Relaxed point defects in TaCoIr2 (P4/mmm)

Each is one defect in a periodic cell, named by the atoms that it adds and removes. Nearby atoms may have rearranged, and its site needn't be the most stable one. Unless it was free, the lattice is the bulk crystal's, which may come from another functional.

One Co vacancy (Co15Ir32Ta16, net moment 1.5 μB), relaxed in r2SCAN:
63
Lattice="-7.7637 0 7.4778 0 7.7637 7.4778 -15.5274 15.5274 14.9557" pbc="T T T"
Co -1.941 1.941 3.739
Ir -3.884 1.941 5.587
Ir -1.946 3.884 5.616
Ir -3.88 5.818 5.616
Ir -0.002 5.828 5.616
Ta -7.714 0.049 7.478
Ta -7.714 3.833 7.478
Ta -3.931 3.833 7.478
Co -5.823 5.804 7.478
Co -1.941 5.823 7.478
Ta -7.764 7.764 7.478
Ta -3.882 7.764 7.478
Ir -7.766 5.818 9.34
Ir -3.88 5.818 9.34
Ir -5.823 7.764 9.343
Ir -1.936 7.762 9.34
Co -9.705 5.823 11.217
Co -5.823 5.823 11.217
Ta -11.641 7.759 11.228
Ta -7.769 7.759 11.206
Ta -3.877 7.759 11.206
Co -9.705 9.705 11.217
Co -5.823 9.705 11.218
Ta -11.641 11.651 11.228
Ir -13.586 7.764 13.091
Ir -9.699 7.762 13.094
Ir -5.823 7.766 13.065
Ir -11.645 9.705 13.091
Ir -7.762 9.705 13.065
Ir -13.586 11.646 13.091
Ir -9.699 11.648 13.094
Ir -5.823 11.643 13.065
Ir -11.644 13.592 13.094
Ir -7.766 13.581 13.094
Co -13.586 9.705 14.956
Co -9.686 9.705 14.956
Ta -15.527 11.645 14.956
Ta -11.646 11.645 14.956
Co -13.586 13.605 14.956
Co -9.705 13.586 14.956
Ir -15.528 9.705 16.821
Ir -11.645 9.705 16.821
Ir -13.586 11.646 16.821
Ir -9.699 11.648 16.818
Ir -15.529 13.592 16.818
Ir -11.644 13.592 16.818
Ir -13.586 15.529 16.847
Ir -9.71 15.525 16.818
Ir -15.525 17.468 16.847
Ir -11.648 17.468 16.847
Ta -15.532 11.651 18.683
Ta -11.641 11.651 18.683
Co -17.468 13.586 18.695
Co -13.586 13.586 18.695
Ta -15.532 15.522 18.706
Co -13.586 17.468 18.693
Ta -15.532 19.414 18.706
Ir -17.474 15.525 20.571
Ir -15.528 17.468 20.569
Ta -19.459 15.577 22.434
Co -17.487 17.468 22.434
Ir -21.35 19.407 24.325
Ir -17.474 19.411 24.296
